Relaxed structures: P63/mmc PtSn(10-10) on F-43m GaAs(110)

1 cell of PtSn(10-10) on 1 of GaAs(110), with [1-210] along [1-10]; the film is strained by +3.4% and −3.2% in the plane and +0.5% along its normal. The learned potential PET-MAD placed the film on the substrate, for up to three pairs of terminations. DFT then relaxed up to 6 Å on each side of the interface, with the rest of the substrate held and the rest of the film rigid, and the same atoms of each slab alone.

The interface (12 As, 12 Ga, 8 Pt and 8 Sn atoms), relaxed in r2SCAN+rVV10:
40
Lattice="3.9949 0 0 0 5.6497 0 0 0 50.4" pbc="T T F"
As 3.987 1.229 6.808
Ga 1.99 2.421 7.477
Ga 3.994 0.015 8.961
As 1.995 4.246 9.061
As 3.994 1.387 11.027
Ga 1.997 2.811 11.058
Ga 0 0 13.04
As 1.998 4.237 13.04
As 0 1.412 15.038
Ga 1.998 2.825 15.038
Ga 0 0 17.035
As 1.998 4.237 17.035
As 0 1.412 19.033
Ga 1.998 2.825 19.033
Ga 0 0 21.03
As 1.998 4.237 21.03
As 0 1.412 23.028
Ga 1.998 2.825 23.028
As 1.997 4.262 24.984
Ga 3.994 0.024 25.064
Ga 1.997 2.804 26.916
As 3.994 1.401 27.114
As 1.994 4.346 28.812
Ga 3.992 0.091 29.308
Sn 1.992 2.656 30.772
Pt 3.99 1.133 31.605
Pt 3.99 3.993 32.056
Sn 1.992 5.475 33.021
Sn 3.988 2.442 34.175
Pt 1.99 1.085 35.427
Pt 1.991 3.917 35.381
Sn 3.988 5.3 36.625
Sn 1.991 2.475 37.752
Pt 3.986 1.063 38.97
Pt 3.987 3.888 38.972
Sn 1.99 5.303 40.202
Sn 3.989 2.477 41.315
Pt 1.991 1.09 42.501
Pt 1.99 3.87 42.497
Sn 3.99 5.306 43.616

The strained slab of P63/mmc PtSn(10-10) alone (8 Pt and 8 Sn atoms), relaxed in r2SCAN+rVV10:
16
Lattice="3.9949 0 0 0 5.6497 0 0 0 25.92" pbc="T T F"
Sn 1.989 2.512 6.532
Pt 3.987 1.106 7.688
Pt 3.987 3.918 7.688
Sn 1.989 5.337 8.774
Sn 3.986 2.512 9.973
Pt 1.989 1.091 11.163
Pt 1.989 3.933 11.163
Sn 3.986 5.337 12.395
Sn 1.989 2.512 13.522
Pt 3.984 1.099 14.74
Pt 3.985 3.924 14.742
Sn 1.988 5.339 15.971
Sn 3.987 2.513 17.084
Pt 1.989 1.127 18.271
Pt 1.988 3.906 18.267
Sn 3.988 5.342 19.386
